Relaxed structures from a DFT study of Cl on S's site in free-standing monolayer 1T-PtS2

They can include metastable forms and reference structures, such as a clean host or a free molecule. Learned potentials proposed many of the starting structures, and made any amorphous part.

A slab (ClPt25S49, charge -2, net moment 1 μB), relaxed in r2SCAN+rVV10:
75
Lattice="17.6178 0 0 -8.8089 15.2574 0 0 0 18" pbc="T T F"
S 13.712 4.274 7.188
S 3.643 4.111 7.442
S -1.76 7.109 7.43
S 12.289 7.153 7.429
S 8.809 1.022 7.499
S 12.375 1.003 7.503
S 7.055 4.068 7.496
S 10.524 4.072 7.453
S 1.784 7.107 7.468
S 5.302 7.13 7.487
S 8.787 7.137 7.477
S -3.536 10.179 7.477
S 0.014 10.169 7.458
S 3.544 10.174 7.492
S 7.058 10.188 7.515
S 10.55 10.185 7.498
S -1.76 13.22 7.493
S 1.782 13.217 7.486
S 5.259 1.003 7.557
S 0.027 3.983 7.567
S -5.289 13.23 7.573
S 5.313 13.224 7.559
S 8.815 13.303 7.639
S 1.716 0.969 7.722
S 15.971 0.98 7.708
Pt 14.065 6.107 8.637
Pt 10.586 0 8.731
Pt 12.319 3.071 8.674
Pt -0.004 6.081 8.697
Pt 3.532 6.094 8.727
Pt 7.048 6.102 8.738
Pt 10.56 6.107 8.694
Pt -1.758 9.139 8.69
Pt 1.766 9.143 8.713
Pt -5.289 9.158 8.725
Pt 5.289 9.154 8.748
Pt 0.011 12.197 8.722
Pt 14.114 0.007 8.815
Pt -1.733 3.039 8.751
Pt 1.786 3.046 8.806
Pt 5.296 3.048 8.767
Pt 8.807 3.047 8.75
Pt 8.808 9.154 8.752
Pt -7.029 12.189 8.81
Pt -3.507 12.194 8.759
Pt 3.529 12.203 8.757
Pt 7.049 12.201 8.814
Pt -1.751 15.249 8.757
Pt -5.272 15.241 8.865
Pt 8.838 15.181 9.023
S 14.099 2.115 9.932
S -1.809 5.071 9.866
S 12.328 5.097 9.903
S -3.504 8.123 9.945
S -0.006 8.133 9.936
S 7.045 2.007 10.029
S 10.591 2.021 9.989
S 1.762 5.098 9.963
S 5.293 5.09 9.991
S 8.818 5.085 9.973
S 3.514 8.131 9.976
S 7.046 8.131 9.995
S 10.582 8.127 9.966
S -5.251 11.175 10.025
S -1.738 11.162 9.965
S 1.756 11.173 9.972
S 5.271 11.172 10.019
S 8.819 11.161 10.042
S -3.464 14.209 10.04
S 0.018 14.228 9.975
S 3.499 14.235 10.007
S 3.555 2.057 10.056
S 6.987 14.179 10.138
S -6.954 14.141 10.163
Cl 0.155 1.525 10.812

A slab (ClPt25S49, charge -2, net moment 1 μB), relaxed in r2SCAN+rVV10:
75
Lattice="17.6178 0 0 -8.8089 15.2574 0 0 0 18" pbc="T T F"
S 3.902 4.272 7.189
S 13.968 4.11 7.442
S 1.755 7.107 7.431
S 5.324 7.152 7.431
S 5.237 1 7.505
S 8.804 1.02 7.501
S 7.089 4.07 7.454
S 10.557 4.066 7.497
S -1.789 7.105 7.47
S 8.826 7.136 7.478
S 12.311 7.129 7.488
S -3.548 10.173 7.494
S -0.019 10.167 7.46
S 3.531 10.177 7.479
S 7.063 10.183 7.499
S 10.555 10.186 7.517
S -1.787 13.215 7.489
S 1.754 13.218 7.495
S 12.353 1.001 7.557
S -0.03 3.981 7.569
S -5.318 13.222 7.562
S 5.284 13.228 7.574
S 8.797 13.301 7.639
S 1.642 0.979 7.71
S 15.897 0.967 7.723
Pt 3.548 6.105 8.638
Pt 5.295 3.069 8.676
Pt -0.001 6.079 8.699
Pt 7.053 6.105 8.696
Pt 10.565 6.1 8.739
Pt 14.081 6.092 8.728
Pt -1.771 9.141 8.715
Pt 1.753 9.137 8.692
Pt 5.284 9.156 8.726
Pt -0.016 12.195 8.724
Pt -1.782 15.255 8.733
Pt 3.499 0.005 8.817
Pt 1.727 3.037 8.755
Pt 8.806 3.045 8.752
Pt 12.316 3.046 8.767
Pt 15.826 3.045 8.804
Pt 8.805 9.152 8.753
Pt 12.324 9.153 8.75
Pt -3.534 12.201 8.759
Pt 3.502 12.192 8.761
Pt 7.024 12.188 8.811
Pt 10.564 12.199 8.816
Pt 1.746 15.247 8.758
Pt 5.266 15.239 8.865
Pt 8.775 15.179 9.024
S 3.515 2.113 9.935
S 1.805 5.07 9.869
S 5.285 5.096 9.904
S 0.001 8.131 9.938
S 3.5 8.121 9.946
S 7.022 2.02 9.991
S 10.568 2.005 10.029
S -1.768 5.095 9.964
S 8.795 5.083 9.974
S 12.319 5.087 9.991
S -3.519 8.129 9.978
S 7.031 8.125 9.967
S 10.567 8.129 9.996
S -5.276 11.171 10.021
S -1.761 11.171 9.975
S 1.733 11.16 9.967
S 5.246 11.173 10.026
S 8.793 11.159 10.043
S -3.504 14.233 10.009
S -0.023 14.226 9.977
S 3.46 14.207 10.041
S 14.058 2.055 10.056
S -6.992 14.178 10.14
S 6.948 14.14 10.164
Cl -0.161 1.524 10.811

A slab (ClPt25S49, charge +1), relaxed in HSE06:
75
Lattice="17.6268 0 0 -8.8134 15.2653 0 0 0 18" pbc="T T F"
S 7.044 4.059 7.647
S 10.594 4.059 7.647
S 5.28 7.115 7.647
S 8.819 7.121 7.632
S 12.358 7.115 7.647
S 7.055 10.189 7.647
S 10.583 10.189 7.647
S 1.764 1.017 7.721
S 5.283 1.005 7.682
S 8.819 1.005 7.665
S 12.355 1.005 7.682
S 15.875 1.017 7.722
S 3.47 4.032 7.714
S 14.168 4.032 7.714
S 0.006 4.062 7.722
S -1.744 7.116 7.682
S 1.755 7.116 7.682
S -3.511 10.179 7.665
S 0.006 10.175 7.685
S 3.522 10.179 7.665
S -5.28 13.24 7.682
S -1.756 13.226 7.685
S 1.767 13.226 7.685
S 5.291 13.241 7.682
S 8.819 13.297 7.714
Pt 5.293 3.051 8.892
Pt 8.819 3.051 8.873
Pt 12.345 3.051 8.892
Pt -3.52 6.102 8.892
Pt 0.006 6.108 8.928
Pt 3.531 6.102 8.892
Pt 7.057 6.103 8.863
Pt 10.581 6.103 8.863
Pt -5.283 9.156 8.873
Pt -1.758 9.157 8.901
Pt 1.769 9.157 8.901
Pt 5.294 9.156 8.873
Pt 8.819 9.156 8.864
Pt -7.046 12.209 8.892
Pt -3.519 12.208 8.902
Pt 0.005 12.209 8.909
Pt 3.53 12.208 8.902
Pt 7.057 12.209 8.892
Pt -5.278 15.259 8.928
Pt -1.756 15.262 8.902
Pt 1.767 15.262 8.901
Pt 5.289 15.259 8.928
Pt 1.79 3.062 8.951
Pt 15.848 3.062 8.951
Pt 8.819 15.237 8.951
S 7.057 2.049 10.104
S 10.581 2.049 10.104
S 5.306 5.093 10.11
S 8.819 5.093 10.087
S 12.332 5.093 10.11
S -3.535 8.131 10.104
S 0.006 8.147 10.136
S 3.546 8.131 10.104
S 7.063 8.135 10.087
S 10.575 8.134 10.087
S -5.296 11.182 10.104
S -1.763 11.188 10.128
S 1.774 11.188 10.128
S 5.307 11.182 10.104
S 8.819 11.177 10.11
S -3.512 14.24 10.137
S 3.523 14.24 10.137
S 0.006 14.251 10.128
S 3.551 2.034 10.158
S 14.087 2.034 10.158
S -1.769 5.102 10.158
S 1.78 5.101 10.158
S -7.037 14.226 10.158
S 7.048 14.226 10.158
Cl 0.006 2.032 10.368

A slab (ClPt25S49, net moment 1 μB), relaxed in HSE06:
75
Lattice="17.6268 0 0 -8.8134 15.2653 0 0 0 18" pbc="T T F"
S 13.96 4.146 7.495
S 8.808 1.011 7.61
S 12.356 1.005 7.614
S 7.023 4.068 7.61
S 10.538 4.074 7.576
S -1.747 7.106 7.612
S 1.761 7.104 7.647
S 5.263 7.112 7.627
S 8.783 7.134 7.592
S 12.311 7.145 7.573
S -3.526 10.177 7.606
S 0.009 10.167 7.62
S 3.522 10.173 7.626
S 7.042 10.194 7.625
S 10.56 10.191 7.605
S -1.759 13.224 7.627
S 1.771 13.22 7.621
S 5.298 13.232 7.647
S 1.777 1.003 7.747
S 5.274 1.003 7.66
S 15.925 1.002 7.721
S 0.039 4.016 7.721
S 3.45 4.026 7.708
S -5.286 13.241 7.657
S 8.809 13.307 7.705
Pt 8.803 3.051 8.826
Pt 12.314 3.067 8.796
Pt 15.815 3.076 8.817
Pt 7.039 6.104 8.837
Pt 10.557 6.112 8.801
Pt 14.073 6.112 8.795
Pt -1.763 9.148 8.831
Pt 5.283 9.156 8.847
Pt 8.805 9.16 8.834
Pt 12.331 9.16 8.822
Pt 0.006 12.204 8.844
Pt 1.767 15.264 8.834
Pt 14.106 0.005 8.875
Pt 5.288 3.044 8.873
Pt -0.007 6.09 8.875
Pt 3.516 6.095 8.878
Pt 1.761 9.151 8.854
Pt -7.047 12.206 8.868
Pt -3.517 12.201 8.853
Pt 3.527 12.209 8.854
Pt 7.05 12.215 8.876
Pt -5.265 15.246 8.927
Pt -1.754 15.256 8.856
Pt 1.8 3.035 8.985
Pt -8.784 15.231 8.983
S 10.57 2.038 10.048
S 14.071 2.076 10.038
S -1.818 5.086 10.038
S 8.81 5.089 10.043
S 12.313 5.098 10.016
S -3.535 8.137 10.044
S 10.57 8.136 10.041
S 7.059 2.033 10.072
S 1.758 5.105 10.142
S 5.298 5.084 10.092
S -0.013 8.143 10.073
S 3.529 8.135 10.076
S 7.051 8.136 10.064
S -5.286 11.179 10.068
S -1.757 11.178 10.064
S 1.763 11.188 10.073
S 5.291 11.185 10.076
S 8.818 11.178 10.088
S -3.486 14.218 10.107
S 0.012 14.242 10.066
S 3.513 14.249 10.075
S 7.029 14.232 10.141
S 3.593 2.013 10.169
S -7.003 14.187 10.167
Cl 0.282 1.867 10.505

A slab (ClPt25S49, net moment 1 μB), relaxed in HSE06:
75
Lattice="17.6268 0 0 -8.8134 15.2653 0 0 0 18" pbc="T T F"
S 3.667 4.154 7.493
S 5.272 1.01 7.614
S 8.819 1.016 7.614
S 7.091 4.082 7.575
S 10.603 4.076 7.613
S 1.747 7.114 7.617
S 8.846 7.142 7.597
S 12.366 7.12 7.636
S 5.317 7.153 7.575
S -3.52 10.178 7.638
S -0.009 10.173 7.632
S 3.525 10.182 7.614
S 7.068 10.197 7.61
S 10.587 10.2 7.632
S -1.77 13.224 7.63
S 1.758 13.227 7.635
S 1.7 1.008 7.718
S 12.35 1.009 7.662
S 15.847 1.009 7.745
S -0.04 4.023 7.722
S 14.176 4.034 7.71
S -1.761 7.113 7.657
S -5.296 13.236 7.652
S 5.285 13.245 7.66
S 8.818 13.314 7.705
Pt 7.047 0.005 8.838
Pt 1.811 3.081 8.816
Pt 5.313 3.073 8.794
Pt 8.824 3.058 8.828
Pt 3.555 6.118 8.795
Pt 7.072 6.118 8.802
Pt 10.588 6.111 8.843
Pt 1.765 9.153 8.84
Pt 5.297 9.166 8.828
Pt 8.823 9.167 8.84
Pt 3.52 0.012 8.875
Pt 12.337 3.05 8.874
Pt -3.516 6.101 8.886
Pt 0.007 6.095 8.88
Pt -5.282 9.163 8.857
Pt -1.76 9.156 8.867
Pt -7.051 12.223 8.881
Pt -3.527 12.216 8.864
Pt -0.005 12.209 8.855
Pt 3.517 12.206 8.86
Pt 7.047 12.213 8.87
Pt 1.753 15.262 8.861
Pt 5.264 15.251 8.928
Pt 15.825 3.039 8.986
Pt 8.782 15.238 8.982
S 7.055 2.046 10.048
S 3.555 2.083 10.035
S 1.821 5.089 10.038
S 5.315 5.103 10.015
S 8.816 5.095 10.046
S 3.538 8.14 10.05
S 7.058 8.141 10.045
S 10.567 2.039 10.075
S -1.757 5.108 10.148
S 12.328 5.088 10.098
S -3.53 8.14 10.088
S 0.015 8.146 10.083
S 10.575 8.142 10.072
S -5.292 11.193 10.084
S -1.763 11.196 10.086
S 1.759 11.183 10.074
S 5.288 11.185 10.073
S 8.808 11.186 10.093
S -7.031 14.243 10.142
S 3.487 14.225 10.112
S -3.515 14.258 10.079
S -0.013 14.25 10.073
S 14.032 2.018 10.17
S 7.002 14.195 10.167
Cl -0.29 1.868 10.507

A slab (ClPt25S49, charge -1), relaxed in HSE06:
75
Lattice="17.6268 0 0 -8.8134 15.2653 0 0 0 18" pbc="T T F"
S 13.674 4.311 7.323
S 12.364 0.999 7.645
S 10.497 4.084 7.61
S -1.74 7.101 7.643
S 12.282 7.176 7.609
S 8.806 1.014 7.67
S 7.015 4.076 7.688
S 1.781 7.098 7.722
S 5.259 7.113 7.723
S 8.757 7.149 7.665
S -3.532 10.176 7.669
S 0.023 10.16 7.674
S 3.533 10.166 7.708
S 7.04 10.197 7.723
S 10.548 10.195 7.688
S -1.752 13.218 7.689
S 1.783 13.209 7.675
S 5.314 13.217 7.724
S 5.279 1 7.751
S 15.977 0.989 7.816
S 0.075 3.977 7.814
S 3.453 4.019 7.808
S -5.283 13.236 7.751
S 8.816 13.307 7.808
S 1.8 0.99 7.866
Pt 12.298 3.082 8.789
Pt 10.547 6.116 8.841
Pt 14.05 6.117 8.788
Pt 10.591 -0.001 8.877
Pt 14.119 0.017 8.923
Pt 15.864 3.047 8.864
Pt 8.8 3.051 8.892
Pt -0.011 6.073 8.922
Pt 7.036 6.104 8.924
Pt -1.76 9.137 8.875
Pt 1.763 9.144 8.925
Pt 5.283 9.156 8.942
Pt 8.802 9.163 8.924
Pt 12.329 9.162 8.891
Pt -3.505 12.192 8.927
Pt 0.015 12.197 8.901
Pt 3.533 12.21 8.926
Pt -1.741 15.249 8.928
Pt 5.298 3.036 8.966
Pt 3.516 6.089 8.973
Pt -7.036 12.201 8.966
Pt 7.055 12.219 8.974
Pt -5.245 15.233 9.034
Pt 1.823 3.017 9.102
Pt -8.758 15.22 9.103
S 14.076 2.121 10.009
S -1.855 5.059 10.009
S 12.313 5.097 10.011
S 10.579 2.027 10.099
S 8.819 5.085 10.107
S -3.522 8.133 10.098
S -0.022 8.132 10.122
S 10.577 8.129 10.107
S -1.743 11.165 10.122
S 1.763 11.188 10.14
S 0.03 14.235 10.123
S 3.517 14.261 10.124
S 7.065 2.012 10.162
S 1.745 5.103 10.225
S 5.303 5.076 10.188
S 3.523 8.134 10.165
S 7.051 8.134 10.16
S -5.266 11.183 10.162
S 5.287 11.19 10.166
S 8.826 11.178 10.188
S -3.456 14.201 10.195
S 7.024 14.246 10.226
S 3.633 1.994 10.285
S -6.967 14.165 10.285
Cl 0.411 1.79 10.677

A slab (ClPt25S49, charge -1), relaxed in HSE06:
75
Lattice="17.6268 0 0 -8.8134 15.2653 0 0 0 18" pbc="T T F"
S 13.678 4.316 7.324
S 12.367 1.005 7.643
S 10.499 4.089 7.608
S -1.737 7.106 7.643
S 12.285 7.181 7.608
S 5.282 1.005 7.75
S 8.808 1.019 7.668
S 7.017 4.081 7.686
S 1.783 7.103 7.722
S 5.261 7.117 7.721
S 8.76 7.155 7.663
S -3.529 10.181 7.668
S 0.025 10.165 7.672
S 3.535 10.171 7.705
S 7.043 10.203 7.721
S 10.55 10.201 7.686
S -5.28 13.242 7.75
S -1.75 13.223 7.687
S 1.786 13.214 7.672
S 5.316 13.223 7.722
S 15.98 0.995 7.816
S 0.078 3.982 7.816
S 3.455 4.024 7.809
S 8.819 13.314 7.809
S 1.802 0.995 7.867
Pt 12.3 3.087 8.788
Pt 10.549 6.122 8.839
Pt 14.052 6.122 8.788
Pt 10.593 0.004 8.874
Pt 14.122 0.022 8.922
Pt -1.761 3.052 8.864
Pt 8.802 3.056 8.89
Pt -0.009 6.078 8.922
Pt 7.039 6.109 8.922
Pt -1.758 9.143 8.874
Pt 1.766 9.149 8.923
Pt 5.285 9.161 8.94
Pt 8.805 9.168 8.922
Pt 12.331 9.168 8.89
Pt -3.503 12.197 8.926
Pt 0.017 12.202 8.899
Pt 3.536 12.215 8.923
Pt -1.738 15.253 8.926
Pt 5.301 3.041 8.965
Pt 3.518 6.094 8.973
Pt -7.034 12.207 8.966
Pt 7.058 12.225 8.973
Pt -5.242 15.239 9.034
Pt 1.825 3.023 9.103
Pt -8.756 15.226 9.103
S 14.077 2.125 10.009
S -1.853 5.064 10.009
S 12.316 5.102 10.01
S 10.581 2.032 10.097
S 8.821 5.09 10.105
S -3.52 8.139 10.097
S -0.019 8.138 10.121
S 10.579 8.134 10.105
S -1.74 11.17 10.12
S 1.766 11.193 10.138
S 0.032 14.24 10.12
S 3.519 14.266 10.121
S 7.068 2.017 10.16
S 1.748 5.109 10.225
S 5.306 5.081 10.187
S 3.526 8.14 10.164
S 7.054 8.14 10.158
S -5.263 11.189 10.16
S 5.289 11.195 10.164
S 8.829 11.183 10.187
S -3.453 14.206 10.194
S 7.026 14.251 10.225
S 3.636 1.999 10.285
S -6.964 14.17 10.285
Cl 0.41 1.799 10.676

A slab (ClPt25S49, charge -2, net moment 1 μB), relaxed in HSE06:
75
Lattice="17.6268 0 0 -8.8134 15.2653 0 0 0 18" pbc="T T F"
S 3.953 4.303 7.165
S 13.979 4.121 7.448
S 1.766 7.12 7.427
S 5.346 7.173 7.435
S 5.248 1.006 7.508
S 8.818 1.029 7.503
S 7.113 4.079 7.461
S 10.571 4.076 7.507
S -1.786 7.117 7.47
S 8.844 7.149 7.485
S 12.322 7.141 7.496
S -3.544 10.184 7.496
S -0.012 10.179 7.455
S 3.545 10.189 7.477
S 7.076 10.194 7.508
S 10.57 10.197 7.527
S -1.782 13.227 7.487
S 1.766 13.232 7.494
S 12.37 1.009 7.565
S -0.028 3.989 7.576
S -5.314 13.234 7.568
S 5.298 13.241 7.579
S 8.811 13.31 7.65
S 1.641 0.973 7.735
S 15.918 0.965 7.745
Pt 3.568 6.122 8.608
Pt 7.04 0.004 8.713
Pt 1.727 3.039 8.75
Pt 5.315 3.082 8.651
Pt 8.819 3.053 8.739
Pt 0.01 6.09 8.676
Pt 7.069 6.117 8.679
Pt 10.579 6.111 8.728
Pt 14.093 6.107 8.711
Pt -5.287 9.163 8.737
Pt -1.763 9.153 8.693
Pt 1.762 9.15 8.668
Pt 5.295 9.166 8.711
Pt 8.819 9.163 8.743
Pt -3.526 12.213 8.741
Pt -0.007 12.208 8.7
Pt 3.513 12.205 8.742
Pt 1.756 15.261 8.74
Pt 3.51 0.012 8.805
Pt 12.328 3.055 8.755
Pt 15.837 3.054 8.794
Pt -7.048 12.211 8.805
Pt 7.036 12.2 8.799
Pt 5.276 15.251 8.856
Pt 8.786 15.182 9.037
S 1.822 5.088 9.817
S 3.536 2.124 9.891
S -1.761 5.113 9.924
S 5.297 5.107 9.857
S 8.808 5.093 9.943
S -3.51 8.145 9.942
S 0.012 8.146 9.893
S 3.508 8.142 9.908
S 7.044 8.135 9.935
S -1.75 11.184 9.933
S 1.74 11.173 9.924
S -0.014 14.237 9.936
S 7.041 2.021 9.956
S 10.577 2.01 9.994
S 14.065 2.06 10.026
S 12.335 5.097 9.959
S 10.582 8.141 9.966
S -5.268 11.183 9.986
S 5.256 11.183 9.986
S 8.806 11.171 10.013
S -3.491 14.246 9.971
S 3.465 14.217 10.005
S 6.951 14.142 10.138
S -6.981 14.183 10.113
Cl -0.155 1.478 10.835

A slab (ClPt25S49, charge -2, net moment 1 μB), relaxed in HSE06:
75
Lattice="17.6268 0 0 -8.8134 15.2653 0 0 0 18" pbc="T T F"
S 13.678 4.298 7.163
S 3.653 4.116 7.445
S -1.762 7.115 7.423
S 12.285 7.169 7.432
S 8.814 1.025 7.5
S 12.384 1.002 7.507
S 7.06 4.071 7.505
S 10.518 4.074 7.459
S 1.79 7.112 7.466
S 5.309 7.137 7.493
S 8.788 7.145 7.482
S -3.54 10.185 7.474
S 0.016 10.175 7.451
S 3.549 10.18 7.492
S 7.061 10.193 7.524
S 10.555 10.189 7.505
S -1.761 13.228 7.49
S 1.787 13.223 7.484
S 5.261 1.005 7.562
S 0.032 3.984 7.574
S -5.293 13.237 7.577
S 5.319 13.23 7.566
S 8.82 13.307 7.648
S 1.712 0.96 7.743
S 15.991 0.969 7.736
Pt 12.317 3.078 8.65
Pt 14.063 6.117 8.606
Pt 10.591 -0.001 8.711
Pt 8.812 3.049 8.737
Pt -0.005 6.085 8.672
Pt 3.538 6.102 8.707
Pt 7.052 6.107 8.725
Pt 10.562 6.113 8.677
Pt -1.758 9.146 8.663
Pt 1.767 9.149 8.689
Pt -5.291 9.162 8.707
Pt 5.292 9.159 8.734
Pt 8.812 9.159 8.74
Pt -3.508 12.201 8.738
Pt 0.012 12.204 8.696
Pt 3.531 12.209 8.738
Pt -1.751 15.257 8.737
Pt 14.122 0.008 8.804
Pt -1.721 3.034 8.75
Pt 1.794 3.05 8.791
Pt 5.303 3.051 8.752
Pt -7.031 12.196 8.796
Pt 7.052 12.207 8.803
Pt -5.271 15.247 8.854
Pt 8.845 15.177 9.037
S -1.818 5.085 9.814
S 14.095 2.12 9.89
S 1.765 5.109 9.92
S 8.823 5.089 9.941
S 12.335 5.103 9.855
S -3.503 8.138 9.904
S -0.007 8.142 9.889
S 3.514 8.14 9.938
S 10.588 8.131 9.932
S -1.736 11.169 9.92
S 1.754 11.179 9.929
S 0.018 14.232 9.933
S 7.053 2.006 9.992
S 10.59 2.016 9.954
S 3.566 2.056 10.023
S 5.296 5.093 9.956
S 7.049 8.136 9.963
S -5.251 11.178 9.983
S 5.272 11.178 9.983
S 8.826 11.166 10.011
S -3.46 14.213 10.002
S 3.495 14.241 9.969
S -6.946 14.136 10.136
S 6.985 14.178 10.112
Cl 0.16 1.47 10.837

A slab (ClPt25S49, charge +1), relaxed in rev-vdW-DF2:
75
Lattice="17.756 0 0 -8.878 15.3771 0 0 0 18" pbc="T T F"
S 8.878 1.017 7.64
S 7.091 4.094 7.625
S 10.665 4.094 7.626
S 5.315 7.17 7.626
S 8.878 7.176 7.613
S 12.441 7.17 7.626
S -3.544 10.255 7.64
S 3.544 10.255 7.64
S 7.102 10.265 7.626
S 10.654 10.265 7.626
S 1.77 1.028 7.696
S 5.316 1.017 7.655
S 12.44 1.017 7.655
S 15.986 1.028 7.696
S 0 4.094 7.696
S 3.494 4.067 7.691
S 14.262 4.067 7.691
S -1.763 7.171 7.655
S 1.763 7.171 7.655
S 0 10.252 7.658
S -5.325 13.34 7.656
S -1.775 13.326 7.658
S 1.775 13.326 7.658
S 5.325 13.341 7.655
S 8.878 13.394 7.691
Pt 7.103 0 8.895
Pt 10.653 0.001 8.895
Pt 1.797 3.088 8.941
Pt 5.325 3.077 8.887
Pt 8.878 3.076 8.871
Pt 12.431 3.077 8.887
Pt 15.959 3.088 8.942
Pt 3.552 6.148 8.887
Pt 14.204 6.148 8.887
Pt 0 6.155 8.921
Pt 7.102 6.151 8.864
Pt 10.653 6.151 8.864
Pt -5.327 9.226 8.872
Pt -1.776 9.227 8.895
Pt 1.776 9.227 8.895
Pt 5.327 9.226 8.871
Pt 8.878 9.226 8.864
Pt -3.551 12.301 8.895
Pt 0 12.302 8.902
Pt 3.551 12.301 8.895
Pt 7.105 12.303 8.887
Pt 10.651 12.303 8.887
Pt -5.323 15.375 8.921
Pt 5.323 15.375 8.921
Pt 8.878 15.352 8.942
S 7.102 2.065 10.12
S 10.654 2.065 10.12
S 5.338 5.132 10.129
S 8.878 5.132 10.107
S 12.418 5.132 10.129
S -3.564 8.194 10.12
S 3.564 8.194 10.12
S 7.108 8.198 10.107
S 10.648 8.198 10.108
S -5.34 11.269 10.12
S -1.781 11.273 10.141
S 1.781 11.274 10.141
S 5.34 11.269 10.12
S 8.878 11.263 10.129
S 3.544 14.348 10.15
S 0 14.358 10.141
S 3.57 2.05 10.173
S 14.186 2.05 10.174
S -1.785 5.142 10.173
S 1.785 5.142 10.173
S 0 8.21 10.15
S -7.093 14.336 10.174
S -3.543 14.348 10.15
S 7.093 14.336 10.174
Cl 0.001 2.051 10.387

A slab (ClPt25S49, net moment 1 μB), relaxed in rev-vdW-DF2:
75
Lattice="17.756 0 0 -8.878 15.3771 0 0 0 18" pbc="T T F"
S 14.078 4.174 7.477
S 5.319 1.014 7.641
S 8.877 1.021 7.591
S 12.452 1.014 7.59
S 7.081 4.103 7.59
S 10.621 4.108 7.553
S -1.755 7.162 7.59
S 1.778 7.161 7.627
S 5.308 7.169 7.61
S 8.853 7.19 7.576
S 12.406 7.201 7.553
S 0.012 10.245 7.604
S -3.548 10.255 7.591
S 3.552 10.251 7.61
S 7.099 10.272 7.61
S 10.641 10.268 7.59
S -5.321 13.34 7.641
S -1.768 13.323 7.611
S 1.787 13.32 7.604
S 5.341 13.332 7.627
S 1.795 1.014 7.726
S 16.046 1.019 7.695
S 0.038 4.047 7.695
S 3.483 4.06 7.687
S 8.879 13.407 7.687
Pt 10.663 0.002 8.833
Pt 8.872 3.077 8.826
Pt 12.416 3.09 8.793
Pt 15.937 3.101 8.81
Pt 7.096 6.152 8.839
Pt 10.64 6.159 8.802
Pt 14.185 6.155 8.793
Pt -5.331 9.23 8.826
Pt -1.773 9.217 8.833
Pt 8.874 9.231 8.839
Pt 0.01 12.296 8.849
Pt 14.216 0.008 8.872
Pt 5.331 3.07 8.872
Pt -0.001 6.137 8.872
Pt 3.548 6.142 8.878
Pt 1.778 9.221 8.857
Pt 5.326 9.227 8.852
Pt -7.096 12.3 8.872
Pt -3.539 12.293 8.858
Pt 3.557 12.302 8.857
Pt 7.108 12.309 8.878
Pt -5.3 15.362 8.929
Pt -1.762 15.371 8.858
Pt 1.817 3.062 8.977
Pt -8.846 15.348 8.978
S 12.411 5.136 10.035
S 7.117 2.051 10.094
S 10.659 2.06 10.063
S 14.187 2.094 10.056
S -1.822 5.119 10.056
S 5.341 5.125 10.113
S 8.88 5.129 10.064
S -3.556 8.192 10.063
S -0.008 8.202 10.094
S 3.559 8.197 10.099
S 7.107 8.199 10.089
S 10.652 8.197 10.064
S -5.321 11.264 10.094
S -1.766 11.261 10.089
S 1.781 11.274 10.097
S 5.334 11.272 10.099
S 8.886 11.265 10.113
S -3.508 14.327 10.131
S 0.018 14.352 10.089
S 3.546 14.359 10.094
S 3.62 2.031 10.191
S 1.773 5.145 10.16
S -7.051 14.302 10.191
S 7.085 14.345 10.161
Cl 0.275 1.891 10.523

A slab (ClPt25S49, charge -1, net moment 2 μB), relaxed in rev-vdW-DF2:
75
Lattice="17.756 0 0 -8.878 15.3771 0 0 0 18" pbc="T T F"
S 3.665 4.156 7.41
S 14.091 4.155 7.411
S 5.302 1.015 7.515
S 8.878 1.028 7.488
S 12.454 1.015 7.516
S 7.117 4.106 7.468
S 10.639 4.106 7.468
S -1.777 7.165 7.473
S 1.777 7.165 7.472
S 5.344 7.191 7.464
S 8.878 7.189 7.471
S 12.413 7.191 7.465
S 0 10.249 7.474
S -3.559 10.256 7.484
S 3.559 10.256 7.484
S 7.112 10.265 7.491
S 10.644 10.265 7.491
S -5.336 13.335 7.538
S -1.781 13.325 7.491
S 1.781 13.325 7.491
S 5.336 13.335 7.538
S 1.722 1 7.644
S 16.033 1.001 7.645
S -0.001 4.039 7.565
S 8.878 13.403 7.59
Pt 7.101 -0.001 8.737
Pt 10.654 -0.001 8.737
Pt 5.335 3.082 8.725
Pt 8.878 3.075 8.731
Pt 12.421 3.082 8.725
Pt 0 6.139 8.727
Pt 3.562 6.148 8.706
Pt 14.194 6.149 8.707
Pt 7.107 6.155 8.715
Pt 10.649 6.155 8.715
Pt -5.33 9.23 8.729
Pt -1.776 9.219 8.716
Pt 1.776 9.219 8.716
Pt 5.33 9.23 8.729
Pt 8.878 9.229 8.736
Pt -3.548 12.298 8.748
Pt 0 12.297 8.727
Pt 3.548 12.298 8.748
Pt 1.801 3.084 8.762
Pt 15.954 3.083 8.764
Pt -7.099 12.298 8.778
Pt 7.099 12.298 8.778
Pt -5.327 15.374 8.807
Pt 5.326 15.374 8.808
Pt 8.878 15.324 8.929
S 7.1 2.046 9.985
S 10.656 2.046 9.985
S 3.573 2.082 10
S 14.182 2.082 10.002
S -1.795 5.133 9.958
S 1.795 5.133 9.957
S 5.337 5.133 9.958
S 8.878 5.127 9.964
S 12.419 5.133 9.959
S -3.548 8.195 9.963
S 0 8.204 9.959
S 3.548 8.195 9.962
S 7.101 8.199 9.971
S 10.655 8.199 9.971
S -5.315 11.265 9.997
S -1.768 11.264 9.972
S 1.768 11.264 9.972
S 5.315 11.265 9.997
S 8.878 11.259 10.011
S -3.521 14.341 10.008
S 0 14.348 9.974
S 3.521 14.341 10.008
S -7.05 14.299 10.097
S 7.05 14.3 10.097
Cl -0.004 1.707 10.59
